Relaxed surfaces of Mo3Al2N (P4132)

Miller indices refer to the conventional cell with roughly a = 6.8 Å. A slab's termination, or an adsorbate's site, needn't be the most stable one. Unless it was free, the lattice is the bulk crystal's, which may come from another functional.

A (110) slab (24 Al, 36 Mo and 12 N atoms), relaxed in r2SCAN with the first 29 atoms held:
72
Lattice="6.8183 0 0 0 9.6425 0 0 0 29.0437" pbc="T T F"
Mo 4.785 0.835 11.741
Mo 3.738 6.397 11.741
Al 2.167 1.757 12.111
Al 6.356 5.475 12.111
N 4.261 8.437 12.111
Al 0.462 0 12.765
Al 1.242 7.232 12.765
Mo 6.489 2.781 12.946
Mo 2.033 4.451 12.946
Mo 5.443 7.602 13.687
Mo 3.08 9.272 13.687
Al 3.872 2.411 13.868
Al 4.651 4.821 13.868
Al 5.576 0.654 14.522
N 0.852 3.616 14.522
Al 2.947 6.578 14.522
Mo 1.376 1.575 14.892
Mo 0.329 5.656 14.892
Mo 0.852 8.437 15.262
N 2.557 0 15.727
Mo 5.966 3.151 15.727
Mo 2.557 4.081 15.727
N 5.966 7.232 15.727
Mo 4.261 8.437 16.192
Mo 3.738 1.575 16.562
Mo 4.785 5.656 16.562
Al 6.356 0.654 16.932
N 4.261 3.616 16.932
Al 2.167 6.578 16.932
Al 6.529 0.632 7.342
Al 1.994 6.6 7.342
Al 1.368 2.438 7.897
Al 0.336 4.794 7.897
Mo 6.547 7.639 8.27
Mo 1.976 9.236 8.27
Al 4.657 -0.001 8.932
Mo 5.439 2.756 8.911
Mo 3.084 4.476 8.911
Al 3.866 7.233 8.932
Al 2.985 1.768 9.68
Al 5.538 5.463 9.68
N 0.852 8.437 9.77
Mo 0.379 0.864 10.18
Mo 1.326 6.368 10.18
Mo 0.852 3.616 10.45
N 5.931 2.403 10.853
N 2.592 4.829 10.853
Mo 5.944 7.99 10.917
Mo 2.579 8.885 10.917
Mo 4.261 3.616 11.403
Al 1.295 2.406 17.684
Al 0.41 4.826 17.684
Mo 6.483 7.716 17.777
Mo 2.039 9.158 17.777
Al 4.553 0.08 18.604
Mo 5.409 2.795 18.592
Mo 3.114 4.437 18.592
Al 3.97 7.152 18.604
Mo 0.203 0.753 19.611
Mo 1.501 6.479 19.611
N 0.852 8.437 19.558
Al 2.749 1.69 19.768
Al 5.774 5.542 19.768
Mo 0.852 3.616 20.155
Mo 5.722 8.085 20.37
Mo 2.801 8.79 20.37
N 6.123 2.38 20.636
N 2.4 4.852 20.636
Mo 4.261 3.616 20.676
Mo 4.859 0.778 21.13
Mo 3.664 6.454 21.13
N 4.261 8.437 21.718

A (110) slab (24 Al, 36 Mo and 12 N atoms), relaxed in r2SCAN:
72
Lattice="6.8183 0 0 0 9.6425 0 0 0 28.3035" pbc="T T F"
Al 4.675 0.085 7.399
Al 3.848 7.147 7.399
Mo 5.21 2.695 7.619
Mo 3.313 4.537 7.619
Al 2.691 1.85 7.784
Al 5.832 5.382 7.784
N 0.852 8.437 8.291
Mo 0.364 0.705 8.701
Mo 1.341 6.527 8.701
Mo 0.852 3.616 8.907
Mo 5.86 7.938 9.139
Mo 2.663 8.936 9.139
N 6.008 2.376 9.42
N 2.515 4.856 9.42
Mo 4.261 3.616 9.834
Mo 4.835 0.81 10.187
Mo 3.688 6.422 10.187
Al 2.237 1.705 10.443
Al 6.286 5.527 10.443
N 4.261 8.437 10.485
Al 0.487 0.016 11.224
Al 1.218 7.216 11.224
Mo 6.475 2.914 11.417
Mo 2.048 4.318 11.417
Mo 5.451 7.681 12.079
Mo 3.072 9.193 12.079
Al 3.869 2.394 12.286
Al 4.654 4.838 12.286
Al 5.582 0.665 12.944
Al 2.941 6.567 12.944
N 0.852 3.616 13.024
Mo 1.424 1.585 13.285
Mo 0.28 5.647 13.285
Mo 0.852 8.437 13.715
N 2.557 0.013 14.152
Mo 5.966 3.114 14.152
Mo 2.557 4.118 14.152
N 5.966 7.219 14.152
Mo 4.261 8.437 14.589
Mo 3.69 1.585 15.019
Mo 4.833 5.647 15.019
N 4.261 3.616 15.28
Al 6.35 0.665 15.36
Al 2.173 6.567 15.36
Al 1.245 2.394 16.017
Al 0.46 4.838 16.017
Mo 6.481 7.681 16.224
Mo 2.042 9.193 16.224
Mo 5.457 2.914 16.886
Mo 3.065 4.318 16.886
Al 4.627 0.016 17.079
Al 3.896 7.216 17.079
N 0.852 8.437 17.819
Al 2.877 1.705 17.861
Al 5.646 5.527 17.861
Mo 0.279 0.81 18.117
Mo 1.426 6.422 18.117
Mo 0.852 3.616 18.469
N 5.924 2.376 18.883
N 2.599 4.856 18.883
Mo 6.072 7.938 19.164
Mo 2.451 8.936 19.164
Mo 4.261 3.616 19.397
Mo 4.75 0.705 19.602
Mo 3.773 6.527 19.602
N 4.261 8.437 20.013
Al 2.423 1.85 20.52
Al 6.1 5.382 20.52
Mo 6.722 2.695 20.684
Mo 1.801 4.537 20.684
Al 0.439 0.085 20.904
Al 1.266 7.147 20.904

A (111) slab (24 Al, 36 Mo and 12 N atoms), relaxed in r2SCAN with the first 24 atoms held:
72
Lattice="9.6425 0 0 4.8212 8.3506 0 0 0 25.9394" pbc="T T F"
Al 9.642 5.567 11.227
N 4.821 2.784 11.535
Mo 10.383 2.784 11.535
Mo 6.862 6.318 11.535
Mo 11.683 7.6 11.535
Al 0 0 11.844
Al 2.411 0.637 12.294
Al 7.886 1.769 12.294
Al 4.167 5.945 12.294
Mo 5.191 1.178 12.899
Mo 3.246 3.266 12.899
Mo 6.027 3.907 12.899
N 10.848 3.479 13.504
Mo 8.807 4.12 13.504
N 7.232 5.567 13.504
Mo 11.313 5.567 13.504
Mo 8.807 7.014 13.504
N 10.848 7.655 13.504
Mo 10.013 1.605 14.108
Mo 6.027 7.227 14.108
Mo 12.888 7.868 14.108
Al 3.065 1.014 14.713
Al 7.232 2.147 14.713
Al 4.167 5.19 14.713
Al 0 0 7.285
Mo 6.8 0.703 7.792
Mo 2.03 2.11 7.792
Al 4.821 2.784 7.783
Mo 5.634 5.537 7.792
N 9.642 5.567 7.946
Al 4.039 0.352 8.159
Al 7.318 3.321 8.159
Al 3.107 4.677 8.159
Mo 10.17 3.996 9.014
Mo 8.018 5.896 9.014
Mo 10.739 6.81 9.014
Mo 8.826 1.463 9.521
Mo 13.605 6.913 9.521
Mo 6.496 8.326 9.521
N 7.325 0.044 9.622
N 1.197 1.985 9.622
N 5.942 6.321 9.622
Mo 6.03 1.647 10.166
Mo 3.232 2.305 10.166
Mo 5.201 4.399 10.166
Al 7.882 3.763 10.705
Al 12.085 4.945 10.705
Al 8.96 7.993 10.705
Al 4.821 2.784 15.085
Mo 5.588 0.074 15.466
Mo 2.092 3.474 15.466
Mo 6.784 4.802 15.466
N 0 0 15.595
Al 9.642 5.567 15.779
Al 8.975 3.177 16.211
Al 12.045 6.184 16.211
Al 7.907 7.34 16.211
Mo 7.999 0.352 16.952
Mo 1.127 1.248 16.952
Mo 5.338 6.751 16.952
Mo 3.916 1.405 17.256
Mo 6.467 2.689 17.256
Mo 4.08 4.256 17.256
N 5.911 0.706 17.462
N 2.478 2.879 17.462
N 6.075 4.766 17.462
Mo 10.819 4.333 17.907
Mo 7.986 5.165 17.907
Mo 10.123 7.203 17.907
Al 8.844 2.551 18.627
Al 12.654 6.383 18.627
Al 7.43 7.767 18.627

A (221) slab (40 Al, 60 Mo and 20 N atoms), relaxed in r2SCAN with the first 38 atoms held:
120
Lattice="9.6425 0 0 4.8212 14.4637 0 0 0 25.8138" pbc="T T F"
Mo 6.027 11.003 10.829
Al 7.886 13.224 10.829
Mo 2.041 1.392 10.874
Al 2.411 4.167 10.877
Mo 8.807 7.849 11.093
Mo 5.191 4.853 11.312
N 10.848 7.232 11.267
Al 8.989 1.24 11.706
N 4.821 12.455 11.836
Mo 10.383 12.455 11.836
Al 4.167 9.206 11.965
N 6.027 3.214 12.404
Mo 10.013 5.593 12.359
Mo 3.986 2.597 12.578
Al 7.232 6.279 12.794
Mo 6.862 9.054 12.797
Al 7.886 11.686 12.842
Mo 6.027 13.907 12.842
Mo 8.067 3.584 12.927
Al 9.642 9.86 12.89
N 2.411 1.205 12.972
Mo 6.492 1.205 12.972
Mo 12.888 13.29 13.017
Mo 1.205 2.967 13.102
Al 3.065 5.189 13.102
Al 4.821 7.014 13.053
Mo 11.683 7.82 13.146
Al 12.053 10.596 13.15
Mo 8.807 14.277 13.366
N 10.848 13.66 13.54
Mo 5.191 11.281 13.585
Al 8.989 7.668 13.978
Mo 5.561 4.419 14.108
N 9.642 4.419 14.108
Al 8.989 1.171 14.238
Mo 10.013 12.021 14.632
N 6.027 9.642 14.676
Mo 3.986 9.026 14.851
Al 9.072 10.749 7.434
Mo 5.508 13.881 7.579
N 9.639 14.349 7.609
N 10.753 4.749 7.811
Al 12.614 13.34 8.027
Al 12.064 7.879 8.063
Al 7.72 6.691 8.178
Mo 5.061 7.291 8.171
Al 4.737 11.405 8.2
N 7.269 2.806 8.303
Mo 8.8 4.186 8.265
Mo 5.952 1.176 8.41
Mo 11.564 10.707 8.392
Mo 3.043 5.18 8.505
Al 9.628 8.538 8.517
Al 7.22 12.087 8.537
Mo 3.15 0.286 8.609
Mo 1.52 2.964 8.654
Mo 6.029 4.508 8.731
Mo 6.953 9.288 8.656
N 1.171 0.921 8.849
Mo 8.797 1.485 8.9
Mo 10.006 12.878 8.984
Al 4.066 2.779 9.341
Al 4.108 9.312 9.419
Mo 10.34 5.962 9.465
N 4.738 5.959 9.621
Mo 5.228 13.624 9.986
N 10.864 11.234 10.192
Mo 8.815 10.627 10.374
Al 12.046 14.285 10.44
Mo 6.926 2.741 10.494
Al 7.88 5.374 10.516
Mo 6.007 7.449 10.565
Al 9.601 3.48 10.704
Mo 3.198 6.86 10.704
N 7.241 9.227 10.655
Mo 12.942 11.576 10.726
Al 4.808 0.657 10.765
Mo 11.291 9.277 10.803
Mo 2.052 1.08 15.096
Al 3.08 3.688 15.11
Mo 10.879 5.854 15.1
Al 7.306 12.794 15.073
Al 4.807 1.736 15.189
Mo 8.116 5.287 15.22
Mo 6.48 7.61 15.166
Mo 8.015 10.03 15.239
Al 4.803 13.402 15.238
N 12.033 7.657 15.302
Al 7.247 2.61 15.435
Mo 10.841 9.457 15.38
Al 12.71 11.525 15.408
Mo 3.99 6.286 15.534
Mo 11.687 14.191 15.481
N 6.039 5.651 15.771
Mo 10.057 3.238 16.006
N 9.557 10.919 16.323
Al 8.946 7.567 16.526
Mo 5.51 10.862 16.482
Mo 5.217 3.912 16.844
Al 8.916 14.142 16.814
Mo 8.81 0.989 17
N 1.161 1.574 17.083
Mo 3.112 2.136 17.224
Mo 10.88 12.326 17.208
Mo 11.767 7.552 17.302
Mo 6.339 14.01 17.315
Al 2.411 4.748 17.362
Mo 7.845 11.712 17.409
Mo 6.1 1.376 17.516
Mo 6.831 6.144 17.548
Al 4.803 8.296 17.462
Mo 13.626 12.715 17.634
N 12.067 14.094 17.606
Al 9.57 5.438 17.677
Al 12.569 10.173 17.74
Al 7.787 3.532 17.814
Mo 9.908 9.581 17.77
Al 7.248 8.997 17.861
N 5.933 12.17 18.077
Al 4.281 6.018 18.445

A (211) slab (32 Al, 48 Mo and 16 N atoms), relaxed in r2SCAN with the first 38 atoms held:
96
Lattice="9.6425 0 0 0 11.8096 0 0 0 25.873" pbc="T T F"
Al 4.821 11.543 10.774
Mo 8.807 7.001 10.928
Al 3.065 3.67 11.033
Al 7.232 0.183 11.41
N 0 2.46 11.41
Mo 5.561 2.46 11.41
Al 7.232 4.737 11.41
Mo 1.67 8.365 11.41
N 7.232 8.365 11.41
Al 3.065 1.251 11.788
Mo 8.807 9.729 11.893
Al 4.821 5.188 12.047
N 1.205 10.333 12.106
Mo 0.37 0.492 12.161
Al 4.167 7.606 12.425
Mo 6.027 9.729 12.534
Mo 2.041 5.792 12.589
Mo 3.246 10.333 12.747
Mo 8.067 2.46 12.857
Mo 6.862 7.001 13.016
Mo 1.205 3.065 13.071
Al 8.989 5.188 13.18
Mo 5.191 0.492 13.443
N 6.027 2.46 13.498
Al 0 7.606 13.557
Mo 3.986 3.065 13.712
Al 7.886 11.543 13.816
Al 2.411 0.801 14.194
N 2.411 4.429 14.194
Mo 6.492 4.429 14.194
Al 2.411 8.056 14.194
Mo 0.74 10.333 14.194
N 4.821 10.333 14.194
Al 7.886 9.124 14.572
Mo 3.986 5.792 14.676
Al 0 1.251 14.831
N 6.027 6.397 14.89
Mo 5.191 8.365 14.945
Mo 8.002 10.415 7.502
Al 8.829 1.262 7.6
Mo 1.085 11.143 7.83
N 6.033 10.437 7.875
Al 0.098 3.733 8.053
Al 7.931 7.646 8.051
Mo 5.23 8.223 8.233
Al 2.465 8.721 8.283
Mo 4.126 10.873 8.39
N 2.551 0.448 8.482
Al 2.565 4.154 8.537
N 4.873 6.272 8.707
Mo 6.456 0.561 8.807
Mo 0.781 6.378 8.75
Al 7.92 5.24 8.99
Mo 3.907 1.776 9.242
Al 0.038 9.092 9.2
N 5.898 2.494 9.269
Mo 5.34 4.423 9.437
Mo 1.191 1.812 9.71
Mo 6.775 9.724 9.738
Al 8.963 11.557 9.678
Mo 7.945 2.574 9.884
Mo 3.261 6.528 9.906
Mo 1.992 10.971 10.234
Mo 6.015 7.017 10.316
Al 4.047 9.126 10.396
N 1.193 6.383 10.736
Mo 0.27 4.401 10.76
Al 8.91 3.673 15.201
Mo 1.197 5.79 15.269
Mo 6.879 1.789 15.377
Mo 8.104 6.286 15.675
Mo 3.235 10.263 15.706
Mo 2.031 3.091 15.882
Al 4.194 1.187 15.951
Mo 6.029 10.842 15.955
Mo 0.42 8.38 16.173
Al 4.885 3.677 16.389
N 0.949 10.348 16.387
Mo 8.663 11.165 16.556
Al 3.073 7.514 16.65
Mo 1.651 0.466 16.791
Mo 5.577 6.367 16.861
N 0.095 6.525 16.919
Al 7.345 8.554 17.115
Al 7.329 4.099 17.244
Mo 8.986 1.923 17.326
Mo 0.479 4.583 17.361
Al 3.167 5.118 17.6
Mo 6.094 1.604 17.735
Al 4.841 8.986 17.693
N 1.258 2.341 17.756
Mo 2.228 9.698 17.854
Mo 3.237 2.427 18.064
Al 4.121 11.565 18.182
N 7.852 0.646 18.277
Mo 6.734 10.838 18.312

A (210) slab (32 Al, 48 Mo and 16 N atoms), relaxed in r2SCAN:
96
Lattice="6.8183 0 0 0 15.2461 0 0 0 26.6029" pbc="T T F"
Al 0.872 7.271 7.407
N 0.859 2.652 7.511
Al 4.662 3.909 7.466
Mo 1.584 0.654 7.62
N 2.757 14.197 7.616
Mo 4.31 13.013 7.74
Al 1.477 10.176 7.851
Al 2.768 5.562 8.191
Mo 5.282 6.452 8.281
Mo 0.351 4.51 8.398
Al 6.311 14.474 8.594
Mo 6.229 1.933 8.714
Mo 3.119 8.213 8.732
Mo 2.382 2.742 8.882
Mo 3.673 0.197 9.03
Al 5.861 9.032 9.041
Mo 6.429 11.827 8.992
Mo 1.99 13.134 9.24
Al 3.828 10.837 9.256
N 4.282 1.993 9.787
N 6.086 5.548 9.997
Mo 0.722 6.997 10.03
Al 1.17 0.492 10.165
Mo 4.85 3.915 10.253
Al 4.631 13.227 10.296
Mo 1.368 9.748 10.519
N 2.588 7.935 10.645
Al 2.236 4.74 10.719
Mo 4.399 6.751 10.718
N 0.871 11.781 10.678
Al 0.496 2.862 10.931
Mo 5.484 0.742 11.147
Mo 5.815 11.054 11.448
Al 2.943 14.618 11.538
Mo 3.049 2.121 11.551
Mo 0.289 13.578 11.556
Mo 2.717 11.916 11.694
Al 6.23 8.398 11.863
Mo 3.641 9.238 11.983
Mo 6.425 5.579 12.108
Mo 2.023 6.921 12.422
Al 3.836 4.8 12.714
Al 5.586 2.966 12.798
N 4.259 11.063 12.827
Mo 0.877 0.888 12.906
N 6 14.819 12.914
Al 1.22 9.64 13.174
Mo 4.832 13.072 13.243
Mo 1.422 3.698 13.36
Al 4.629 7.131 13.429
Mo 4.286 0.636 13.697
N 2.591 1.952 13.689
N 0.85 5.707 13.776
Al 2.176 13.805 13.804
Al 0.427 11.971 13.889
Mo 5.432 9.85 14.181
Mo 3.016 11.192 14.495
Mo 0.232 7.533 14.62
Al 2.821 8.373 14.74
Mo 6.126 4.855 14.909
Mo 3.698 3.193 15.047
Al 6.352 2.153 15.065
Mo 6.458 14.65 15.052
Mo 2.405 5.717 15.155
Mo 2.075 0.782 15.456
Al 3.905 13.909 15.671
N 4.28 4.989 15.925
Mo 0.99 10.02 15.885
Al 5.645 12.031 15.884
N 5.997 8.835 15.958
Mo 4.777 7.023 16.084
Al 1.222 3.544 16.307
Al 4.579 1.032 16.438
Mo 1.441 12.856 16.35
Mo 4.131 9.774 16.573
N 2.677 11.223 16.606
N 0.873 14.778 16.816
Al 0.419 5.934 17.347
Mo 5.399 3.637 17.363
Mo 0.264 1.327 17.572
Mo 3.02 4.944 17.61
Al 2.451 7.739 17.562
Mo 5.791 14.029 17.721
Mo 6.528 8.557 17.871
Mo 2.82 14.838 17.889
Al 2.902 2.297 18.009
Mo 3.76 12.261 18.205
Mo 1.873 10.319 18.322
Al 6.177 11.209 18.412
Al 4.886 6.595 18.752
Mo 0.901 3.758 18.863
Mo 4.993 0.871 18.983
N 6.166 2.573 18.987
Al 1.253 12.862 19.137
N 4.268 14.119 19.092
Al 4.281 9.499 19.196

A (310) slab (40 Al, 60 Mo and 20 N atoms), relaxed in r2SCAN with the first 44 atoms held:
120
Lattice="6.8183 0 0 0 21.5612 0 0 0 25.3147" pbc="T T F"
Mo 2.557 10.658 10.732
Mo 0.329 12.44 10.69
Al 2.947 13.43 10.771
Al 2.167 18.82 10.771
Mo 4.261 20.814 10.94
Mo 1.376 2.322 11.021
N 2.557 0.539 11.063
Mo 3.08 16.213 11.229
N 0.852 4.312 11.602
Al 4.651 5.683 11.556
Al 1.242 8.332 11.648
N 4.261 9.703 11.602
Mo 6.489 19.363 11.976
N 5.966 13.476 12.141
Mo 4.785 11.693 12.184
Mo 0.852 14.762 12.264
Al 6.356 0.585 12.434
Al 5.576 16.756 12.434
Mo 3.738 1.575 12.515
Mo 5.966 3.357 12.472
Mo 5.443 8.251 12.638
Al 3.872 18.62 12.634
Al 0.462 10.488 12.726
Mo 2.033 20.857 12.723
Mo 0.329 5.972 12.846
Mo 2.557 4.189 12.888
Al 2.947 6.962 12.927
Al 2.167 12.352 12.927
Mo 4.261 14.346 13.096
N 2.557 15.632 13.219
Mo 1.376 17.415 13.177
Mo 3.08 9.745 13.385
Al 4.651 20.776 13.712
Al 1.242 1.864 13.804
N 4.261 3.234 13.758
N 0.852 19.405 13.758
Mo 6.489 12.894 14.132
Mo 4.785 5.225 14.34
N 5.966 7.007 14.297
Mo 0.852 8.293 14.42
Al 5.576 10.287 14.59
Al 6.356 15.678 14.59
Mo 5.966 18.45 14.628
Mo 3.738 16.667 14.671
N 4.294 1.156 7.432
N 0.781 17.529 7.472
Al 1.142 21.261 7.456
N 5.787 4.747 7.824
Al 6.368 13.607 7.946
Al 5.742 8.232 7.964
Mo 6.453 10.838 7.984
Mo 4.887 2.913 8.061
Mo 0.532 6 8.198
Al 3.793 10.003 8.217
Mo 6.245 16.389 8.239
N 4.256 16.669 8.187
Al 2.292 3.833 8.38
Mo 5.439 21.536 8.389
Al 0.511 1.922 8.456
Mo 2.007 12.274 8.57
Mo 3.872 14.704 8.613
Mo 2.373 17.118 8.59
Al 3.015 19.876 8.566
Mo 0.364 19.061 8.675
Mo 4.401 5.821 8.772
N 2.587 6.886 8.822
Mo 2.977 1.11 9.025
Mo 1.413 8.567 9.042
Al 4.632 12.163 9.299
N 0.96 10.688 9.421
Al 1.297 14.804 9.414
Mo 6.504 4.272 9.813
Mo 4.79 18.008 9.844
N 5.816 19.932 9.907
Mo 0.75 21.289 10.213
Al 5.574 1.712 10.333
Al 6.275 7.129 10.272
Mo 3.716 8.069 10.301
Mo 5.968 9.856 10.342
Al 3.809 3.564 10.429
Mo 1.98 5.85 10.489
Mo 5.446 14.771 10.468
Al 0.466 16.929 10.592
Al 3.912 12.176 14.787
Mo 5.384 1.708 14.872
Al 0.388 3.985 14.928
Al 2.179 5.843 15.035
Mo 2.557 19.28 15.021
Al 2.875 0.434 15.09
Mo 1.989 14.219 15.081
Mo 0.309 21.054 15.059
Mo 4.222 7.891 15.215
Mo 1.437 11.051 15.311
N 2.481 9.161 15.464
Mo 3.122 3.35 15.586
N 4.364 18.428 15.94
Al 4.664 14.297 16.01
Al 1.223 17.014 16.009
Mo 6.455 6.438 16.295
Mo 4.829 20.544 16.316
N 5.994 0.677 16.545
Mo 0.982 1.725 16.586
Mo 3.854 10.201 16.568
Mo 6.117 12.026 16.626
Mo 1.958 7.659 16.85
Mo 5.42 16.835 16.81
Al 6.458 9.252 16.892
Mo 0.355 14.656 16.88
Al 5.694 3.806 17.031
Al 3.907 5.744 16.986
Mo 2.373 12.65 17.057
Mo 3.923 1.576 17.164
Mo 1.483 4.616 17.233
Al 0.363 19.135 17.169
Al 2.945 15.598 17.415
Mo 3.026 18.313 17.376
Al 2.322 20.902 17.392
N 2.365 2.81 17.559
N 0.606 12.865 17.801
Al 4.463 8.019 17.966

A (100) slab (16 Al, 24 Mo and 8 N atoms), relaxed in r2SCAN:
48
Lattice="6.8183 0 0 0 6.8183 0 0 0 27.5588" pbc="T T F"
Al 2.849 6.178 7.365
Mo 4.159 1.818 7.506
N 5.921 0.907 7.749
Al 4.83 4.465 7.943
Mo 2.228 3.636 8.124
Mo 0.197 6.238 8.48
Mo 6.597 2.399 8.946
Al 2.176 1.186 9.084
N 0.731 4.263 9.402
Mo 4.758 0.258 9.506
Al 3.937 2.949 9.91
Mo 2.371 5.449 10.084
Mo 6.098 4.799 10.699
Al 0.496 0.503 10.864
Mo 1.461 3.059 11.144
N 4.247 5.864 11.142
Al 5.604 2.174 11.603
Mo 3.065 0.749 11.787
Mo 3.683 4.34 12.407
Al 1.224 5.584 12.564
Mo 5.471 6.514 12.85
N 2.547 2.576 12.901
Al 6.348 3.875 13.313
Mo 0.837 1.411 13.475
Mo 4.246 1.998 14.084
Al 2.939 6.352 14.246
N 5.956 0.833 14.658
Mo 2.062 3.713 14.709
Al 4.633 4.643 14.995
Mo 0.273 5.888 15.152
Mo 6.474 2.661 15.772
Al 2.195 1.235 15.956
Mo 4.87 0.35 16.415
N 0.838 4.364 16.417
Al 3.905 2.906 16.695
Mo 2.689 5.428 16.859
Mo 5.78 4.778 17.475
Al 0.527 0.46 17.649
Mo 1.349 3.151 18.053
N 4.14 5.965 18.157
Al 5.585 2.223 18.474
Mo 3.188 1.01 18.613
Mo 3.607 3.99 19.079
Mo 5.637 6.591 19.435
Al 1.421 5.762 19.616
N 2.511 2.502 19.81
Mo 0.749 1.591 20.053
Al 6.258 4.05 20.194
